Relaxed structures from a DFT study of an O vacancy near the interface of amorphous HfO2 on amorphous InGa3Zn2O8

They can include metastable forms and reference structures, such as a clean host or a free molecule. Learned potentials proposed many of the starting structures, and made any amorphous part.

A periodic cell (Ga60Hf80In20O319Zn40, charge +1, net moment 1 μB), relaxed in HSE06:
519
Lattice="11 11 0 -11 11 0 0 0 25.96" pbc="T T T"
O 8.099 12.031 0.123
Ga 0.798 4.801 0.23
Ga 0.91 15.945 0.16
O 5.855 8.835 0.32
O 0.53 12.308 0.345
O 0.637 1.252 0.432
Ga -9.09 9.294 0.538
Ga 1.736 9.306 0.576
O 3.943 11.024 0.64
O 4.33 16.816 0.558
O 0.487 19.143 0.65
O 4.503 5.719 0.735
O -6.676 10.986 0.655
O -7.455 8.486 0.838
O 8.398 8.671 0.76
Zn 4.483 12.944 0.79
O 0.361 8.069 0.917
O 3.331 8.37 0.886
O -0.768 5.764 0.993
Zn -6.228 12.881 0.971
In -1.313 13.4 1.076
In -1.263 2.307 1.156
O -1.049 17.208 1.164
O -3.304 9.886 1.3
In -0.947 20.905 1.488
O 1.793 5.47 1.71
Zn -3.997 7.785 1.725
Zn 6.88 7.773 1.664
Zn -3.691 11.779 1.705
Zn 7.02 12.17 1.66
O 1.636 16.529 1.719
O -3.854 16.827 1.723
O -3.936 5.584 1.768
Ga 4.66 9.713 1.81
In -1.266 9.712 1.869
O -9.759 10.322 1.97
O 1.063 10.35 1.975
Ga -6.401 9.731 2.051
Ga 1.323 12.274 2.094
O 2.989 13.104 2.083
Ga -9.574 12.248 2.177
O -7.844 12.99 2.192
O -4.825 13.579 2.175
Zn -5.316 15.51 2.159
Ga 0.511 6.76 2.318
O -2.103 7.641 2.318
In 3.49 17.665 2.289
O 0.536 2.947 2.422
O -1.667 11.814 2.448
O 5.693 13.276 2.42
O 0.471 13.953 2.438
Ga 0.344 17.972 2.372
O -2.246 3.566 2.548
Ga -2.143 5.529 2.509
In 3.46 6.707 2.49
O 6.34 10.541 2.492
O 9.488 11.626 2.522
Ga -2.127 16.453 2.546
O -2.19 14.629 2.555
Zn 2.607 3.796 2.682
Zn 2.514 14.875 2.673
O -5.781 7.995 2.82
Zn 5.952 15.217 2.789
O 5.204 7.933 2.892
O -5.149 11.024 2.959
O 1.89 18.83 2.974
O 1.769 7.888 3.109
O -0.746 19.513 3.097
O 3.646 10.271 3.335
O 4.184 4.822 3.386
O 4.171 15.889 3.365
O -0.408 5.718 3.548
O -7.457 10.122 3.541
Zn 4.152 12.228 3.495
O -0.458 16.74 3.618
Ga -9.212 9.566 3.682
Ga 1.848 9.726 3.657
Zn -6.831 12.027 3.672
Zn -3.468 13.71 3.668
Ga 0.169 4.015 3.902
Ga 0.133 15.035 3.914
O -0.98 9.626 3.995
O -9.797 11.647 4.112
O 1.215 11.682 4.066
Ga 6.855 10.601 4.223
Zn 8.198 13.793 4.235
O -2.906 17.133 4.186
O -2.788 5.978 4.3
In -2.091 7.928 4.492
Ga -4.239 10.603 4.48
In -0.906 11.741 4.473
O 1.872 4.045 4.601
In 10.133 11.539 4.622
O 1.86 15.212 4.593
In -1.911 18.893 4.629
Ga -5.69 7.848 4.691
Ga 5.552 7.879 4.688
O -4.018 8.833 4.727
O 7.179 8.864 4.72
O 6.571 14.689 4.816
O 3.283 6.703 4.892
O -2.987 11.967 4.923
O 3.434 17.878 4.925
O -0.889 2.965 5.044
O 8.025 11.9 5.009
O -0.766 13.912 5.057
O -4.392 14.588 5.061
Ga 3.412 16.032 5.148
Ga 3.403 4.91 5.185
O -7.236 12.958 5.249
O 3.716 13.029 5.169
O 1.673 9.28 5.482
Ga -3.78 16.204 5.512
O 1.493 20.15 5.485
Ga -3.811 5.237 5.573
O 5.711 11.158 5.577
O 5.874 6.414 5.694
O -5.128 6.451 5.721
In 1.938 12.356 5.933
O -5.117 11.226 5.969
In -9.026 12.319 6.005
Ga 2.695 7.909 6.071
Zn 5.133 13.913 6.062
O 4.525 8.601 6.225
Zn -5.874 13.896 6.179
Ga 2.71 18.986 6.169
O -6.491 8.684 6.348
O -1.294 7.914 6.421
Zn 0.013 9.332 6.523
O -0.185 11.317 6.513
O -1.229 18.884 6.545
O -0.065 0.374 6.669
Ga -0.478 3.464 6.815
Ga 4.637 10.336 6.832
Ga 7.128 11.66 6.815
Ga -3.522 12.074 6.768
Ga -0.562 14.36 6.82
O 4.111 15.497 6.795
Zn 0.05 20.337 6.807
O 4.088 4.477 6.852
Ga -6.258 10.37 7.091
O 1.177 2.78 7.247
O -3.017 5.15 7.238
O -0.403 5.233 7.189
O -3.034 16.162 7.219
O 3.014 11.038 7.292
O 1.071 13.64 7.305
O -0.459 16.102 7.34
Zn 5.631 7.21 7.387
Zn -5.355 7.279 7.409
O -7.985 10.972 7.355
O 6.391 13.25 7.421
Ga -1.845 6.606 7.584
O -4.648 13.296 7.572
O -1.904 13.282 7.59
O 2.02 7.461 7.708
Ga -1.854 17.556 7.662
O -1.705 2.469 7.753
O -2.672 10.718 7.763
O 8.441 10.701 7.753
O 2.012 18.421 7.752
O 5.981 10.512 8.096
O -3.595 7.619 8.219
O 7.397 7.605 8.214
Ga -1.047 11.566 8.182
Ga 9.911 11.758 8.227
Zn 0.932 5.908 8.296
Zn 0.915 16.868 8.339
In -3.276 3.559 8.65
O 0.404 9.833 8.613
O -5.207 10.38 8.579
In -3.299 14.591 8.671
Ga 4.234 15.674 8.723
O 0.467 20.756 8.715
Ga 4.21 4.642 8.771
Ga -3.544 9.391 8.836
Ga 7.513 9.38 8.797
Ga 2.214 10.354 8.82
O -6.457 6.649 8.877
O 4.541 6.656 8.869
Ga -8.768 10.343 8.915
Zn 1.776 2.654 9.011
Zn 1.787 13.655 9.013
Zn 5.44 12.601 9.079
O 3.796 13.882 9.126
O -0.789 6.882 9.202
Zn -5.496 12.495 9.175
O -7.217 13.849 9.164
O -0.795 17.872 9.249
Ga 2.864 7.405 9.416
O 3.513 9.203 9.478
O -4.98 15.641 9.52
O 6.043 15.622 9.483
Ga 2.854 18.381 9.473
O 2.38 5.466 9.587
O -7.528 9.169 9.606
O 2.387 16.45 9.611
O 1.974 11.768 9.931
Ga -0.254 8.697 9.972
O -9.046 11.792 9.967
O -1.081 11.971 10.01
In 6.325 6.647 10.143
O -2.037 9.301 10.103
O 8.959 9.291 10.127
O 9.882 11.963 10.084
O 7.142 13.045 10.065
O -3.813 13.053 10.097
Ga -0.253 19.678 10.056
In -4.666 6.623 10.165
O 6.403 8.934 10.355
O -2.144 15.168 10.444
O -2.14 4.154 10.466
O -4.564 8.822 10.468
O 1.381 7.872 10.571
O 4.804 11.647 10.597
O 1.355 18.806 10.636
O 1.097 3.158 10.736
Ga -1.444 5.864 10.675
Ga -6.122 9.861 10.705
Ga 4.805 9.851 10.723
Ga -1.46 16.87 10.717
O -6.156 11.679 10.764
O 1.151 14.134 10.757
Ga -2.668 11.934 10.997
Ga 8.27 11.943 11.025
Zn -10.51 11.449 11.148
Zn 0.502 11.445 11.099
O -2.855 6.849 11.156
In -7.65 12.991 11.188
In 3.345 12.979 11.173
O -2.885 17.875 11.151
Ga 1.839 4.8 11.394
Ga 1.865 15.791 11.418
Zn -3.738 14.465 11.574
Zn 7.257 14.494 11.567
O 3.538 4.027 11.672
O -0.012 5.354 11.683
Ga -3.032 8.798 11.658
Ga 7.924 8.836 11.652
O 3.56 14.995 11.696
O -0.02 16.307 11.694
O 5.111 6.697 11.83
O 0.11 9.606 11.828
O -5.888 6.659 11.855
O 0.118 20.608 11.871
In -0.714 3.139 12.024
In -0.693 14.143 12.034
O -3.284 10.682 12.188
O 7.654 10.694 12.216
O 4.514 9.348 12.412
O -6.448 9.373 12.423
Ga 4.729 5.083 12.494
Ga 1.152 8.053 12.474
O -2.597 13.094 12.489
O 8.363 13.103 12.505
Ga 4.735 16.054 12.535
Ga 1.165 19.039 12.515
O 0.035 1.304 12.848
O 2.12 6.354 12.817
O 0.041 12.289 12.794
O 2.125 17.314 12.831
O -8.142 11.956 12.921
O 2.888 11.966 12.918
O -4.788 15.122 12.953
O 6.236 15.117 12.992
Zn -5.274 8.04 13.195
Zn 5.709 8.028 13.211
O 1.313 3.762 13.306
O -3.372 8.245 13.349
O 7.604 8.252 13.338
O 1.298 14.725 13.334
O -0.385 7.434 13.402
Zn -0.581 10.424 13.45
O -0.396 18.405 13.392
Zn -0.55 21.412 13.512
Zn -7.535 10.221 13.66
Zn 3.46 10.221 13.656
O -1.257 4.197 13.802
O -1.276 15.205 13.802
Hf 0.262 5.547 13.859
Hf 0.268 16.529 13.871
Hf 1.627 1.996 14.072
O 2.111 8.639 14.056
Hf -3.557 11.783 14.075
Hf 7.458 11.803 14.127
Hf 1.598 12.944 14.085
O 2.141 19.626 14.069
O 4.312 5.287 14.338
O 4.31 16.252 14.377
Zn -2.049 7.509 14.536
Zn -2.075 18.475 14.512
Hf 3.174 6.943 14.708
O -2.039 10.683 14.716
O -5.211 13.031 14.68
O 5.777 13.041 14.738
Hf 3.203 17.943 14.721
O 8.965 10.684 14.756
O -6.041 7.938 14.979
O 4.912 7.964 14.971
Hf -5.281 15.026 15.021
O -10.45 10.72 15.123
O 0.55 10.806 15.053
Hf 5.74 15.028 15.066
O -4.847 10.617 15.3
O 6.135 10.626 15.286
O -2.505 13.13 15.314
O 1.67 5.672 15.368
O 8.551 13.13 15.366
O -7.859 13.543 15.418
O 1.669 16.712 15.373
O 3.312 10.593 15.542
O 3.048 13.464 15.489
O -3.666 5.049 15.635
O -0.917 5.974 15.599
O -7.674 10.626 15.57
O -3.689 16.061 15.552
O -0.934 16.963 15.599
O 0.423 13.197 15.734
O 0.528 2.138 15.767
Hf -1.844 4.108 15.799
Hf -1.887 15.1 15.78
Hf -1.046 11.86 16.098
Hf -6.35 12.032 16.082
Hf 4.595 12.016 16.105
O -3.051 18.912 16.14
O -3.014 7.949 16.154
Hf 1.569 9.469 16.158
Hf 10.01 11.836 16.152
Hf -9.369 9.468 16.25
Hf 6.158 8.868 16.45
Hf -4.818 8.838 16.46
O 2.688 7.684 16.601
O 2.787 18.713 16.608
O -0.006 8.131 16.723
O 0.029 19.107 16.729
O -0.015 4.112 17.008
O -5.558 14.941 17.026
O -0.079 15.12 17.039
Hf 1.912 3.111 17.062
Hf 0.682 6.226 17.088
Hf 1.801 13.982 17.14
O 5.409 14.917 17.058
Hf 0.658 17.187 17.078
O -5.46 7.087 17.547
O 5.462 7.166 17.531
O -0.903 10.405 17.511
O 10.127 10.356 17.536
O -5.053 12.175 17.626
O 5.874 12.165 17.642
O -2.502 4.194 17.718
O -2.58 15.307 17.692
Hf -1.868 19.504 17.718
Hf -4.108 5.511 17.847
Hf -1.859 8.5 17.771
O -7.46 12.955 17.818
Hf -4.17 16.631 17.813
O -3.5 9.696 17.934
O 7.481 9.7 17.909
O 2.148 10.118 17.885
O -1.503 12.872 17.862
O 3.438 12.874 17.886
O -1.407 1.732 17.959
O 2.201 4.901 18.005
O -6.006 9.575 18.047
O 4.937 9.653 17.989
O -8.807 10.137 18.005
O 2.131 15.802 17.996
Hf 3.655 8.06 18.449
O 1.154 2.012 18.547
Hf -7.221 7.918 18.465
O 0.986 12.786 18.555
O -2.742 6.798 18.662
O -2.778 17.892 18.698
Hf -5.705 13.846 18.807
Hf 5.22 13.802 18.829
Hf -0.85 3.555 18.892
O -0.227 5.724 18.898
Hf -0.988 14.694 18.893
O -0.285 16.787 18.902
O 1.693 18.44 18.915
O 1.637 7.504 18.992
Hf -4.589 10.928 19.22
Hf 6.314 10.89 19.246
Hf -0.939 11.482 19.234
Hf 2.585 11.516 19.324
Hf -8.408 11.713 19.265
Hf 9.969 11.254 19.377
O -4.94 15.777 19.426
O 6.197 15.606 19.487
O -0.883 8.389 19.575
O 3.855 17.239 19.61
O -0.853 19.563 19.554
O 3.834 6.476 19.716
O 6.834 13.02 19.817
O -4.098 13.087 19.82
Hf 1.764 5.62 19.94
O -6.432 11.909 19.948
Hf 1.754 16.596 19.915
O 4.521 11.936 20.011
O 3.174 9.4 20.107
O -10.186 10.792 20.136
O -2.606 10.796 20.131
O 0.728 10.765 20.146
O 8.207 10.786 20.16
O -2.203 15.576 20.235
O -2.091 4.441 20.252
O -7.717 9.015 20.263
O -1.061 1.986 20.444
O 0.717 3.918 20.388
Hf -1.54 6.441 20.431
O -6.797 14.448 20.443
O 4.126 14.461 20.442
O 0.67 14.927 20.351
Hf -1.577 17.563 20.45
Hf 1.053 19.764 20.392
Hf 0.939 8.763 20.536
O -1.21 13.135 20.477
O -4.78 9.787 20.995
O 6.042 9.752 21.004
O 2.232 12.653 21.146
Hf 4.725 5.342 21.213
O -8.665 12.661 21.155
Hf 7.492 14.337 21.188
O 0.399 17.856 21.181
O 0.392 6.756 21.272
O -2.924 7.654 21.317
Hf -3.379 14.274 21.297
Hf 4.646 16.32 21.276
O -2.929 18.786 21.401
Hf 0.52 2.305 21.6
Hf 0.447 13.357 21.608
O 2.649 5.598 21.769
Hf -6.457 9.106 21.847
Hf -2.775 9.599 21.819
O 2.598 16.792 21.75
Hf 4.288 9.041 21.861
Hf 8.01 9.782 21.944
O -4.436 4.926 22.01
O -5.703 7.197 22.005
O 5.303 7.197 22.05
O -0.66 9.46 21.973
Hf -6.813 13.049 22.017
Hf 4.082 13.015 21.998
O -4.371 15.918 22.007
O -0.97 20.898 21.974
O 2.212 8.41 22.192
O -1.854 16.713 22.42
O 1.716 19.79 22.4
O -1.887 5.683 22.472
O -6.772 11.024 22.502
O 4.102 10.965 22.515
O -4.791 13.175 22.505
O 6.087 13.207 22.487
O -2.378 2.857 22.815
O -6.779 14.999 22.937
O 4.077 14.994 22.889
Hf -3.74 17.676 22.923
Hf -3.734 6.639 22.959
O -2.338 13.886 22.99
Hf 1.552 6.723 23.094
Hf 1.417 17.822 23.113
O 0.403 3.481 23.206
O 0.407 14.565 23.193
O 0.493 0.953 23.259
O 0.36 11.984 23.275
O -3.698 8.651 23.509
O -2.292 10.735 23.501
O 7.956 11.168 23.484
Hf 0.219 20.945 23.564
O 7.383 8.655 23.738
Hf -0.285 10.118 23.816
O -0.209 18.978 23.756
Hf -1.444 4.323 23.913
O -6.687 8.97 23.931
O 0.228 8.106 23.994
O 4.243 8.915 23.987
Hf -1.42 15.492 23.987
O -7.85 12.717 24.072
O 3.052 12.701 24.05
Hf 7.093 12.975 24.216
O 2.992 17.494 24.317
O -5.225 5.913 24.443
O 3.053 6.368 24.443
Hf -3.898 13.175 24.397
O 5.794 6.055 24.523
Hf -7.011 10.889 24.533
O 0.267 5.741 24.578
Hf 3.796 10.843 24.551
O -4.92 11.291 24.642
Hf 1.228 2.171 24.714
Hf 1.182 13.252 24.69
O 0.229 16.871 24.669
O -2.536 17.303 24.693
Hf 4.092 4.482 24.833
O -2.555 6.298 24.788
Hf 4.112 15.497 24.801
O -9.015 10.184 24.903
O 1.759 10.168 24.919
O 5.859 11.311 24.867
O -3.002 3.642 25.09
Hf -6.373 7.452 25.243
Hf -3.479 9.935 25.158
Hf 7.485 10.04 25.187
O -2.965 14.809 25.206
O -1.148 20.841 25.186
Hf 4.546 7.476 25.336
Hf -0.904 7.272 25.433
O -5.591 14.015 25.397
O 5.358 14.03 25.392
O 2.296 3.812 25.519
O -1.425 9.35 25.503
O 2.308 14.849 25.485
Hf -1.153 18.571 25.473
O -0.383 3.418 25.59
O -0.353 14.611 25.645
Zn -3.889 16.346 25.827
Zn -3.945 5.156 25.852
O -4.711 8.345 25.933
O -2.821 12.201 25.876
